Relaxed crystal structures

BiOF (Pnma), relaxed in r2SCAN+rVV10:
{"group": "Pnma", "cell": {"a": 8.132, "b": 3.958, "c": 5.871}, "sites": [["Bi", "4c", 0.1073, 0.25, 0.7918], ["O", "4c", 0.892, 0.25, 0.0215], ["F", "4c", 0.3679, 0.25, 0.9708]]}

BaBiN (Pmmn), relaxed in r2SCAN+rVV10:
{"group": "Pmmn", "origin": 2, "cell": {"a": 3.684, "b": 5.772, "c": 7.275}, "sites": [["Ba", "2a", 0.25, 0.25, 0.1533], ["Bi", "2a", 0.25, 0.25, 0.6766], ["N", "2b", 0.25, 0.75, 0.1251]]}

LiBeBi (Pnma), relaxed in r2SCAN+rVV10:
{"group": "Pnma", "cell": {"a": 7.196, "b": 4.22, "c": 7.489}, "sites": [["Bi", "4c", 0.2303, 0.25, 0.0978], ["Be", "4c", 0.3616, 0.25, 0.4225], ["Li", "4c", 0.4874, 0.25, 0.8028]]}

BiSF (Pnma), relaxed in r2SCAN+rVV10:
{"group": "Pnma", "cell": {"a": 5.675, "b": 3.792, "c": 10.558}, "sites": [["Bi", "4c", 0.1895, 0.25, 0.1335], ["S", "4c", 0.2472, 0.25, 0.4549], ["F", "4c", 1.0023, 0.25, 0.7613]]}

BiSF (P212121), relaxed in r2SCAN+rVV10:
{"group": "P2_12_12_1", "cell": {"a": 5.584, "b": 3.959, "c": 10.392}, "sites": [["Bi", "4a", 0.2185, 0.3789, 0.3817], ["S", "4a", 0.2481, 0.1765, 0.7029], ["F", "4a", 0.0044, 0.2621, 0.0041]]}

BiSF (Pnma), relaxed in r2SCAN+rVV10:
{"group": "Pnma", "cell": {"a": 6.698, "b": 3.915, "c": 8.538}, "sites": [["Bi", "4c", 0.256, 0.25, 0.0888], ["F", "4c", 0.3667, 0.25, 0.454], ["S", "4c", 0.9686, 0.25, 0.6741]]}
